Relaxed surfaces of MnIrB2 (Amm2)

Miller indices refer to the conventional cell with roughly a = 3.1 Å, b = 3.2 Å, c = 7.7 Å. A slab's termination, or an adsorbate's site, needn't be the most stable one. Unless it was free, the lattice is the bulk crystal's, which may come from another functional.

A (111) slab (8 B, 4 Ir and 4 Mn atoms, net moment 10.1 μB), relaxed in RPBE with the first 8 atoms held:
16
Lattice="4.1044 0 0 1.2384 4.3374 0 0 0 21.5869" pbc="T T F"
B 4.011 0.048 6.032
Mn 1.01 2.064 6.039
Ir 3.165 3.805 6.505
B 3.087 1.476 6.592
B 4.002 2.378 8.071
Mn 3.886 0.066 8.227
Ir 1.913 1.803 8.696
B 3.041 3.826 8.854
B 2.761 0.357 10.242
Mn 3.886 2.394 10.37
Ir 1.897 4.071 10.893
B 1.812 1.804 10.966
Mn 2.801 0.586 12.535
Ir 0.89 2.351 12.856
B 2.966 2.991 12.875
B 0.733 0.136 13.076
